Relaxed crystal structures

Cu2Hg2SiSe5 (P-3m1), relaxed in r2SCAN+rVV10:
{"group": "P-3m1", "cell": {"a": 3.849, "c": 16.453}, "sites": [["Cu", "2d", "1/3", "2/3", 0.2267], ["Hg", "2d", "1/3", "2/3", 0.3966], ["Si", "1a", 0, 0, 0], ["Se", "1b", 0, 0, 0.5], ["Se", "2d", "1/3", "2/3", 0.0819], ["Se", "2d", "1/3", "2/3", 0.723]]}

Cu2Hg2SiSe5 (C2), relaxed in r2SCAN+rVV10:
{"group": "C2", "cell": {"a": 12.438, "b": 5.767, "c": 13.067, "beta": 87.84}, "sites": [["Hg", "2a", 0, 0, 0], ["Cu", "4c", 0.2989, 0.0017, 0.0958], ["Si", "4c", 0.5993, 0.0056, 0.1934], ["Cu", "4c", 0.9024, -0.0021, 0.2809], ["Hg", "4c", 0.2083, 0.0277, 0.39], ["Hg", "2b", 0, 0.4696, 0.5], ["Se", "4c", 0.6616, 0.2264, 0.0561], ["Se", "4c", 0.9502, 0.2875, 0.156], ["Se", "4c", 0.249, 0.2824, 0.2252], ["Se", "4c", 0.5429, 0.2392, 0.3277], ["Se", "4c", 0.8493, 0.203, 0.4321]]}

Cu2Hg2SiSe5 (P21), relaxed in r2SCAN+rVV10:
{"group": "P2_1", "cell": {"a": 6.98, "b": 6.616, "c": 10.707, "beta": 108.87}, "sites": [["Si", "2a", 0.7216, 0, 0.7963], ["Cu", "2a", 0.3269, 0.0097, 0.0078], ["Hg", "2a", 0.937, -0.0123, 0.1735], ["Cu", "2a", 0.5254, 0.005, 0.4032], ["Hg", "2a", 0.1444, 0.0183, 0.5966], ["Se", "2a", 0.6926, 0.3483, 0.7946], ["Se", "2a", 0.3735, 0.3691, 0.0329], ["Se", "2a", 0.9532, 0.4008, 0.1806], ["Se", "2a", 0.4967, 0.3665, 0.3953], ["Se", "2a", 0.154, 0.4134, 0.6113]]}

Cu2Hg2SiSe5 (C2), relaxed in r2SCAN+rVV10:
{"group": "C2", "cell": {"a": 12.464, "b": 5.763, "c": 8.84, "beta": 132.33}, "sites": [["Si", "2a", 0, 0, 0], ["Cu", "4c", 0.3922, 0.0146, 0.1809], ["Hg", "4c", 0.7987, -0.0234, 0.3789], ["Se", "4c", 0.6896, 0.2854, 0.0826], ["Se", "4c", 0.068, 0.2322, 0.264], ["Se", "2b", 0, 0.6847, 0.5]]}

Cu2Hg2SiSe5 (C2), relaxed in r2SCAN+rVV10:
{"group": "C2", "cell": {"a": 12.425, "b": 5.79, "c": 51.978, "beta": 87.6}, "sites": [["Hg", "2a", 0, 0, 0], ["Cu", "4c", 0.2985, 0.0051, 0.0243], ["Si", "4c", 0.5985, 0.0053, 0.0481], ["Cu", "4c", 0.8986, 0.005, 0.0718], ["Hg", "4c", 0.1971, 0.0001, 0.0962], ["Cu", "4c", 0.4954, 0.0052, 0.1205], ["Si", "4c", 0.7956, 0.0054, 0.1442], ["Cu", "4c", 0.0955, 0.005, 0.1679], ["Hg", "4c", 0.3941, 0.0005, 0.1924], ["Cu", "4c", 0.6924, 0.0048, 0.2165], ["Si", "4c", -0.0073, 0.0056, 0.2404], ["Cu", "4c", 0.2925, 0.004, 0.2639], ["Hg", "4c", 0.5922, 0.0016, 0.2887], ["Cu", "4c", 0.8884, 0.0052, 0.3124], ["Si", "4c", 0.1901, 0.0074, 0.3368], ["Cu", "4c", 0.4921, -0.0023, 0.3584], ["Hg", "4c", 0.7965, 0.0222, 0.3868], ["Hg", "4c", 0.0896, 0.9711, 0.4136], ["Hg", "4c", 0.3968, 0.0749, 0.4437], ["Hg", "4c", 0.6981, -0.0288, 0.4691], ["Hg", "2b", 0, 0.0517, 0.5], ["Se", "4c", 0.6619, 0.2285, 0.0139], ["Se", "4c", 0.9489, 0.2867, 0.0393], ["Se", "4c", 0.2481, 0.2866, 0.0568], ["Se", "4c", 0.5351, 0.2286, 0.0822], ["Se", "4c", 0.859, 0.2284, 0.1101], ["Se", "4c", 0.1459, 0.2868, 0.1354], ["Se", "4c", 0.4451, 0.2864, 0.153], ["Se", "4c", 0.7322, 0.2289, 0.1783], ["Se", "4c", 0.0559, 0.2283, 0.2062], ["Se", "4c", 0.3428, 0.2875, 0.2316], ["Se", "4c", 0.6422, 0.2859, 0.249], ["Se", "4c", 0.9299, 0.2302, 0.2745], ["Se", "4c", 0.2532, 0.2266, 0.3023], ["Se", "4c", 0.54, 0.2912, 0.3275], ["Se", "4c", 0.8379, 0.2824, 0.3452], ["Se", "4c", 0.1327, 0.2417, 0.3703], ["Se", "4c", 0.4396, 0.204, 0.3966], ["Se", "4c", 0.7532, 0.2406, 0.4298], ["Se", "4c", 0.0351, 0.2306, 0.4544], ["Se", "4c", 0.3524, 0.2332, 0.4889]]}

Cu2Hg2SiSe5 (P-4), relaxed in r2SCAN+rVV10:
{"group": "P-4", "cell": {"a": 5.79, "c": 55.791}, "sites": [["Cu", "1a", 0, 0, 0], ["Cu", "1c", 0.5, 0.5, 0], ["Si", "2g", 0, 0.5, 0.0477], ["Hg", "2g", 0, 0.5, 0.9523], ["Cu", "2e", 0, 0, 0.0954], ["Cu", "2f", 0.5, 0.5, 0.0954], ["Hg", "2g", 0, 0.5, 0.1432], ["Si", "2g", 0, 0.5, 0.8568], ["Cu", "2e", 0, 0, 0.1909], ["Cu", "2f", 0.5, 0.5, 0.1909], ["Si", "2g", 0, 0.5, 0.2386], ["Hg", "2g", 0, 0.5, 0.7613], ["Cu", "2e", 0, 0, 0.2864], ["Cu", "2f", 0.5, 0.5, 0.2863], ["Hg", "2g", 0, 0.5, 0.3342], ["Si", "2g", 0, 0.5, 0.6659], ["Cu", "2e", 0, 0, 0.3805], ["Hg", "2f", 0.5, 0.5, 0.3967], ["Hg", "2g", 0, 0.5, 0.4467], ["Hg", "2g", 0, 0.5, 0.5655], ["Hg", "1b", 0, 0, 0.5], ["Hg", "1d", 0.5, 0.5, 0.5], ["Se", "4h", 0.2213, 0.2787, 0.0222], ["Se", "4h", 0.2213, 0.7213, 0.0732], ["Se", "4h", 0.2787, 0.2213, 0.1177], ["Se", "4h", 0.2788, 0.7788, 0.1686], ["Se", "4h", 0.2214, 0.2786, 0.2131], ["Se", "4h", 0.2211, 0.7212, 0.2641], ["Se", "4h", 0.2788, 0.2212, 0.3085], ["Se", "4h", 0.2787, 0.778, 0.3594], ["Se", "4h", 0.1855, 0.2324, 0.4107], ["Se", "4h", 0.2741, 0.7712, 0.4701]]}

Cu2Hg2SiSe5 (C2221), relaxed in r2SCAN+rVV10:
{"group": "C222_1", "cell": {"a": 5.736, "b": 27.842, "c": 5.855}, "sites": [["Cu", "4b", 0, 0.0587, 0.25], ["Cu", "4b", 0, 0.2503, 0.25], ["Hg", "4b", 0, 0.4669, 0.25], ["Si", "4b", 0, 0.6545, 0.25], ["Hg", "4b", 0, 0.846, 0.25], ["Se", "4a", 0.1709, 0, 0], ["Se", "8c", 0.2786, 0.7945, 0.9713], ["Se", "8c", 0.7249, 0.8963, 0.9673]]}

Cu2Hg2SiSe5 (C2221), relaxed in r2SCAN+rVV10:
{"group": "C222_1", "cell": {"a": 5.603, "b": 28.779, "c": 5.731}, "sites": [["Cu", "4b", 0, 0.0592, 0.25], ["Cu", "4b", 0, 0.2498, 0.25], ["Hg", "4a", 0.6936, 0, 0], ["Si", "4b", 0, 0.6545, 0.25], ["Hg", "4b", 0, 0.8463, 0.25], ["Se", "4a", 0.22, 0, 0], ["Se", "8c", 0.2784, 0.7947, 0.9732], ["Se", "8c", 0.7142, 0.8953, 0.9793]]}

Cu2Hg2SiSe5 (Cc), relaxed in r2SCAN+rVV10:
{"group": "Cc", "cell": {"a": 13.741, "b": 7.083, "c": 10.582, "beta": 114.25}, "sites": [["Si", "4a", 0, 0.8303, 0], ["Hg", "4a", 0.1148, 0.2692, 0.2111], ["Cu", "4a", 0.2102, 0.8389, 0.3969], ["Cu", "4a", 0.2978, 0.3378, 0.6196], ["Hg", "4a", 0.4084, 0.8081, 0.7805], ["Se", "4a", 0.1535, 0.8574, 0.9566], ["Se", "4a", 0.2394, 0.3472, 0.0949], ["Se", "4a", 0.3612, 0.8326, 0.3339], ["Se", "4a", 0.432, 0.3768, 0.5192], ["Se", "4a", 0.5687, 0.8222, 0.7096]]}

Cu2Hg2SiSe5 (Cc), relaxed in r2SCAN+rVV10:
{"group": "Cc", "cell": {"a": 14.096, "b": 6.86, "c": 10.448, "beta": 111.92}, "sites": [["Si", "4a", 0, 0.8242, 0], ["Cu", "4a", 0.0844, 0.3221, 0.1918], ["Hg", "4a", 0.1989, 0.8185, 0.401], ["Hg", "4a", 0.3057, 0.3802, 0.6135], ["Cu", "4a", 0.4067, 0.8096, 0.795], ["Se", "4a", 0.1326, 0.8036, 0.9232], ["Se", "4a", 0.2395, 0.286, 0.154], ["Se", "4a", 0.369, 0.8534, 0.3413], ["Se", "4a", 0.4546, 0.3549, 0.5138], ["Se", "4a", 0.5375, 0.8419, 0.7044]]}

Cu2Hg2SiSe5 (P-4), no spin, relaxed in r2SCAN+rVV10:
{"group": "P-4", "cell": {"a": 5.792, "c": 27.885}, "sites": [["Cu", "1a", 0, 0, 0], ["Cu", "1c", 0.5, 0.5, 0], ["Si", "2g", 0, 0.5, 0.0954], ["Hg", "2g", 0, 0.5, 0.9045], ["Cu", "2e", 0, 0, 0.191], ["Cu", "2f", 0.5, 0.5, 0.1908], ["Hg", "2g", 0, 0.5, 0.2863], ["Si", "2g", 0, 0.5, 0.7135], ["Cu", "2e", 0, 0, 0.3797], ["Hg", "2f", 0.5, 0.5, 0.4103], ["Hg", "2g", 0, 0.5, 0.5099], ["Se", "4h", 0.2213, 0.2787, 0.0444], ["Se", "4h", 0.221, 0.7213, 0.1464], ["Se", "4h", 0.2793, 0.2211, 0.2352], ["Se", "4h", 0.2773, 0.7787, 0.3368], ["Se", "4h", 0.1907, 0.2313, 0.4397]]}

Cu2Hg2SiSe5 (C2), relaxed in r2SCAN+rVV10:
{"group": "C2", "cell": {"a": 5.694, "b": 28.853, "c": 5.722, "beta": 90.21}, "sites": [["Si", "2a", 0, 0, 0], ["Cu", "2b", 0, 0.5, 0.5], ["Hg", "2b", 0, 0.0964, 0.5], ["Cu", "2a", 0, 0.5958, 0], ["Si", "2b", 0, 0.6918, 0.5], ["Cu", "2a", 0, 0.1911, 0], ["Hg", "2a", 0, 0.7937, 0], ["Cu", "2b", 0, 0.2825, 0.5], ["Hg", "2a", 0, 0.4036, 0], ["Hg", "2b", 0, 0.883, 0.5], ["Se", "4c", 0.2595, 0.0436, 0.2197], ["Se", "4c", 0.28, 0.1476, 0.7587], ["Se", "4c", 0.2474, 0.2349, 0.2709], ["Se", "4c", 0.1973, 0.3381, 0.7405], ["Se", "4c", 0.2786, 0.4563, 0.2579]]}

Cu2Hg2SiSe5 (C2221), relaxed in r2SCAN+rVV10:
{"group": "C222_1", "cell": {"a": 5.76, "b": 83.528, "c": 5.819}, "sites": [["Cu", "4b", 0, 0.0598, 0.25], ["Cu", "4b", 0, 0.1226, 0.25], ["Cu", "4b", 0, 0.1862, 0.25], ["Cu", "4b", 0, 0.2501, 0.25], ["Cu", "4b", 0, 0.3137, 0.25], ["Cu", "4b", 0, 0.3776, 0.25], ["Hg", "4b", 0, 0.4515, 0.25], ["Hg", "4b", 0, 0.524, 0.25], ["Hg", "4b", 0, 0.6543, 0.25], ["Hg", "4b", 0, 0.7819, 0.25], ["Hg", "4b", 0, 0.9095, 0.25], ["Hg", "4b", 0, 0.9848, 0.25], ["Si", "4b", 0, 0.5906, 0.25], ["Si", "4b", 0, 0.7181, 0.25], ["Si", "4b", 0, 0.8456, 0.25], ["Se", "4a", 0.2999, 0, 0], ["Se", "8c", 0.1823, 0.0394, 0.4828], ["Se", "8c", 0.2216, 0.1373, 0.9708], ["Se", "8c", 0.2216, 0.1714, 0.529], ["Se", "8c", 0.2216, 0.2648, 0.9709], ["Se", "8c", 0.2216, 0.2989, 0.529], ["Se", "8c", 0.2217, 0.3923, 0.9708], ["Se", "8c", 0.2202, 0.4263, 0.5273]]}

Cu2Hg2SiSe5 (P21212), no spin, relaxed in r2SCAN+rVV10:
{"group": "P2_12_12", "cell": {"a": 5.761, "b": 5.807, "c": 55.718}, "sites": [["Cu", "2a", 0, 0, 0.0001], ["Cu", "2a", 0, 0, 0.0956], ["Cu", "2a", 0, 0, 0.1915], ["Cu", "2a", 0, 0, 0.287], ["Cu", "2a", 0, 0, 0.3806], ["Cu", "2a", 0, 0, 0.9042], ["Cu", "2a", 0, 0, 0.8087], ["Cu", "2a", 0, 0, 0.7127], ["Hg", "2a", 0, 0, 0.601], ["Hg", "2a", 0, 0, 0.4824], ["Si", "2b", 0, 0.5, 0.0479], ["Hg", "2b", 0, 0.5, 0.9521], ["Hg", "2b", 0, 0.5, 0.1436], ["Si", "2b", 0, 0.5, 0.8564], ["Si", "2b", 0, 0.5, 0.2392], ["Hg", "2b", 0, 0.5, 0.7607], ["Hg", "2b", 0, 0.5, 0.335], ["Si", "2b", 0, 0.5, 0.6649], ["Hg", "2b", 0, 0.5, 0.4449], ["Hg", "2b", 0, 0.5, 0.5609], ["Se", "4c", 0.2215, 0.2789, 0.0223], ["Se", "4c", 0.2215, 0.7211, 0.0734], ["Se", "4c", 0.2785, 0.2211, 0.118], ["Se", "4c", 0.2785, 0.7789, 0.1691], ["Se", "4c", 0.2216, 0.2788, 0.2137], ["Se", "4c", 0.2215, 0.7208, 0.2648], ["Se", "4c", 0.2785, 0.2204, 0.3094], ["Se", "4c", 0.2812, 0.7747, 0.3603], ["Se", "4c", 0.192, 0.2194, 0.4117], ["Se", "4c", 0.3086, 0.7149, 0.4721]]}
